Relaxed crystal structures

NbV5C3 (C2/m), relaxed in r2SCAN:
{"group": "C2/m", "cell": {"a": 9.206, "b": 6.662, "c": 7.55, "beta": 115.48}, "sites": [["Nb", "4i", 0.1049, 0, 0.3065], ["V", "4g", 0, 0.2999, 0], ["V", "4i", 0.2366, 0, 0.0288], ["V", "4i", 0.4298, 0, 0.6349], ["V", "8j", 0.1637, 0.2017, 0.6767], ["C", "2a", 0, 0, 0], ["C", "2c", 0, 0, 0.5], ["C", "4i", 0.3336, 0, 0.834], ["C", "4i", 0.345, 0, 0.3326]]}

Hf3NbC4 (Pm-3m), relaxed in r2SCAN:
{"group": "Pm-3m", "cell": {"a": 4.597}, "sites": [["Nb", "1a", 0, 0, 0], ["Hf", "3c", 0, 0.5, 0.5], ["C", "1b", 0.5, 0.5, 0.5], ["C", "3d", 0.5, 0, 0]]}

HfNbBC (Cmcm), relaxed in r2SCAN:
{"group": "Cmcm", "cell": {"a": 3.306, "b": 18.202, "c": 3.217}, "sites": [["Nb", "4c", 0, 0.0698, 0.25], ["Hf", "4c", 0, 0.311, 0.25], ["B", "4c", 0, 0.4705, 0.25], ["C", "4c", 0, 0.1874, 0.25]]}

ScNb2C3 (P-3m1), relaxed in r2SCAN:
{"group": "P-3m1", "cell": {"a": 3.193, "c": 7.873}, "sites": [["Sc", "1a", 0, 0, 0], ["Nb", "2d", "1/3", "2/3", 0.665], ["C", "1b", 0, 0, 0.5], ["C", "2d", "1/3", "2/3", 0.1786]]}

ScNb3C4 (Cmmm), relaxed in r2SCAN:
{"group": "Cmmm", "cell": {"a": 6.392, "b": 9, "c": 3.182}, "sites": [["Nb", "2a", 0, 0, 0], ["Nb", "4f", 0.25, 0.25, 0.5], ["Sc", "2b", 0.5, 0, 0], ["C", "4h", 0.2422, 0, 0.5], ["C", "4i", 0, 0.2473, 0]]}

Nb2Al2C (P-3m1), relaxed in r2SCAN:
{"group": "P-3m1", "cell": {"a": 3.078, "c": 9.213}, "sites": [["C", "1a", 0, 0, 0], ["Nb", "2d", "1/3", "2/3", 0.1362], ["Al", "2d", "1/3", "2/3", 0.6202]]}

Nb2Al2C (P63/mmc), relaxed in r2SCAN:
{"group": "P6_3/mmc", "cell": {"a": 3.095, "c": 19.168}, "sites": [["C", "2a", 0, 0, 0], ["Nb", "4f", "1/3", "2/3", 0.0651], ["Al", "4f", "1/3", "2/3", 0.6823]]}

Nb4Al2C3 (P63/mmc), relaxed in r2SCAN:
{"group": "P6_3/mmc", "cell": {"a": 3.132, "c": 29.495}, "sites": [["C", "2a", 0, 0, 0], ["Nb", "4f", "1/3", "2/3", 0.0454], ["C", "4f", "1/3", "2/3", 0.5896], ["Nb", "4e", 0, 0, 0.1297], ["Al", "4f", "1/3", "2/3", 0.2061]]}

Nb3Al2C2 (P63/mmc), relaxed in r2SCAN:
{"group": "P6_3/mmc", "cell": {"a": 3.12, "c": 24.287}, "sites": [["Nb", "2a", 0, 0, 0], ["C", "4f", "1/3", "2/3", 0.0549], ["Nb", "4f", "1/3", "2/3", 0.6046], ["Al", "4e", 0, 0, 0.1966]]}

Nb3Al2C2 (P-6m2), relaxed in r2SCAN:
{"group": "P-6m2", "cell": {"a": 3.117, "c": 12.191}, "sites": [["Nb", "1a", 0, 0, 0], ["C", "2h", "1/3", "2/3", 0.1134], ["Nb", "2i", "2/3", "1/3", 0.2097], ["Al", "2g", 0, 0, 0.3937]]}

Nb3Al2C2 (I4/mmm), relaxed in r2SCAN:
{"group": "I4/mmm", "cell": {"a": 3.137, "c": 19.579}, "sites": [["Nb", "2a", 0, 0, 0], ["Nb", "4e", 0, 0, 0.1974], ["C", "4e", 0, 0, 0.3083], ["Al", "4e", 0, 0, 0.4111]]}
